Relaxed structures: P63/mmc V2AlC(0001) on P63mc PbI2(0001) [4H polytype]

7 cells of V2AlC(0001) on 3 of PbI2(0001), with [1-540] along [1-100]; the film is strained by +3.9% and +3.9% in the plane and −2.5% along its normal. The learned potential PET-MAD placed the film on the substrate, for up to three pairs of terminations. DFT then relaxed up to 6 Å on each side of the interface, with the rest of the substrate held and the rest of the film rigid, and the same atoms of each slab alone.

The interface (14 Al, 14 C, 24 I, 12 Pb and 28 V atoms), relaxed in r2SCAN+rVV10:
92
Lattice="0 7.915 0 -6.8545 -3.9575 0 0 0 51.84" pbc="T T F"
I -4.572 2.634 6.795
I -0.002 2.634 6.795
I -2.287 6.591 6.795
Pb -2.286 1.314 8.68
Pb -4.57 5.272 8.68
Pb -0.001 5.272 8.68
I -4.574 -0.005 10.557
I -2.289 3.953 10.557
I -0.004 7.91 10.557
I -4.57 -2.638 13.886
I -2.285 1.319 13.886
I 0 5.277 13.886
Pb -2.285 -1.319 15.768
Pb -4.57 2.638 15.768
Pb 0 2.638 15.768
I -4.57 0 17.648
I 0 0 17.648
I -2.285 3.958 17.648
I -2.285 -1.319 20.946
I -4.57 2.638 20.946
I 0 2.638 20.946
Pb -4.57 -2.638 22.828
Pb -2.285 1.319 22.828
Pb 0 5.277 22.828
I -4.57 0 24.709
I 0 0 24.709
I -2.285 3.958 24.709
I -2.242 1.138 27.834
I -4.45 -2.488 28.203
I -0.343 5.212 28.259
Pb -4.369 2.649 29.419
Pb -0.247 2.549 29.578
Pb -2.481 2.67 32.033
I -5.424 0.366 32.146
I -6.166 3.972 32.117
I -2.524 6.089 32.118
V -4.848 2.356 34.228
V -3.841 -0.546 34.273
V -0.945 6.865 34.295
V -5.853 -2.721 34.429
V -6.847 0.027 34.379
V -1.874 1.795 34.415
V -2.85 4.607 34.354
C -3.549 1.195 35.299
C -6.483 1.765 35.302
C -4.51 4.036 35.33
C -5.499 -1.036 35.375
C -0.597 0.621 35.394
C -1.601 3.464 35.437
C -2.545 6.301 35.398
V -4.189 -2.178 36.439
V -2.233 0.058 36.444
V -5.163 0.663 36.422
V -3.256 2.884 36.44
V -6.13 3.43 36.436
V -0.269 2.333 36.503
V -1.239 5.173 36.45
Al -5.822 -2.751 38.574
Al -3.864 -0.49 38.574
Al -6.801 0.075 38.574
Al -1.905 1.772 38.574
Al -4.843 2.337 38.574
Al -2.884 4.598 38.574
Al -0.926 6.86 38.574
V -4.191 -2.183 40.701
V -2.233 0.079 40.701
V -5.17 0.644 40.701
V -0.274 2.34 40.701
V -3.212 2.906 40.701
V -6.15 3.471 40.701
V -1.254 5.167 40.701
C -5.496 -1.05 41.78
C -0.6 0.646 41.78
C -3.538 1.211 41.78
C -6.475 1.777 41.78
C -1.579 3.473 41.78
C -4.517 4.038 41.78
C -2.558 6.299 41.78
V -5.822 -2.748 42.857
V -3.863 -0.487 42.857
V -6.801 0.079 42.857
V -1.905 1.775 42.857
V -4.842 2.34 42.857
V -2.884 4.602 42.857
V -0.926 6.863 42.857
Al -4.186 -2.179 45.024
Al -2.227 0.082 45.024
Al -5.165 0.648 45.024
Al -0.269 2.344 45.024
Al -3.206 2.909 45.024
Al -6.144 3.474 45.024
Al -1.248 5.17 45.024

The strained slab of P63/mmc V2AlC(0001) alone (14 Al, 14 C and 28 V atoms), relaxed in r2SCAN+rVV10:
56
Lattice="0 7.915 0 -6.8545 -3.9575 0 0 0 24" pbc="T T F"
V -5.82 -2.765 6.676
V -3.862 -0.503 6.676
V -6.8 0.062 6.676
V -1.903 1.758 6.676
V -4.841 2.324 6.676
V -2.883 4.585 6.676
V -0.924 6.846 6.676
C -5.498 -1.074 7.654
C -0.602 0.622 7.654
C -3.539 1.188 7.654
C -6.477 1.753 7.654
C -1.581 3.449 7.654
C -4.519 4.015 7.654
C -2.56 6.276 7.654
V -4.197 -2.211 8.752
V -2.239 0.051 8.752
V -5.177 0.616 8.752
V -0.281 2.312 8.752
V -3.218 2.877 8.752
V -6.156 3.443 8.752
V -1.26 5.139 8.752
Al -5.823 -2.768 10.881
Al -3.865 -0.507 10.881
Al -6.802 0.058 10.881
Al -1.906 1.754 10.881
Al -4.844 2.32 10.881
Al -2.885 4.581 10.881
Al -0.927 6.843 10.881
V -4.192 -2.2 13.008
V -2.234 0.061 13.008
V -5.172 0.627 13.008
V -0.275 2.323 13.008
V -3.213 2.888 13.008
V -6.151 3.454 13.008
V -1.255 5.15 13.008
C -5.497 -1.068 14.086
C -0.601 0.629 14.086
C -3.539 1.194 14.086
C -6.476 1.759 14.086
C -1.58 3.455 14.086
C -4.518 4.021 14.086
C -2.56 6.282 14.086
V -5.823 -2.765 15.163
V -3.864 -0.504 15.163
V -6.802 0.062 15.163
V -1.906 1.758 15.163
V -4.843 2.323 15.163
V -2.885 4.584 15.163
V -0.927 6.846 15.163
Al -4.187 -2.196 17.33
Al -2.228 0.065 17.33
Al -5.166 0.63 17.33
Al -0.27 2.326 17.33
Al -3.208 2.892 17.33
Al -6.145 3.457 17.33
Al -1.249 5.153 17.33
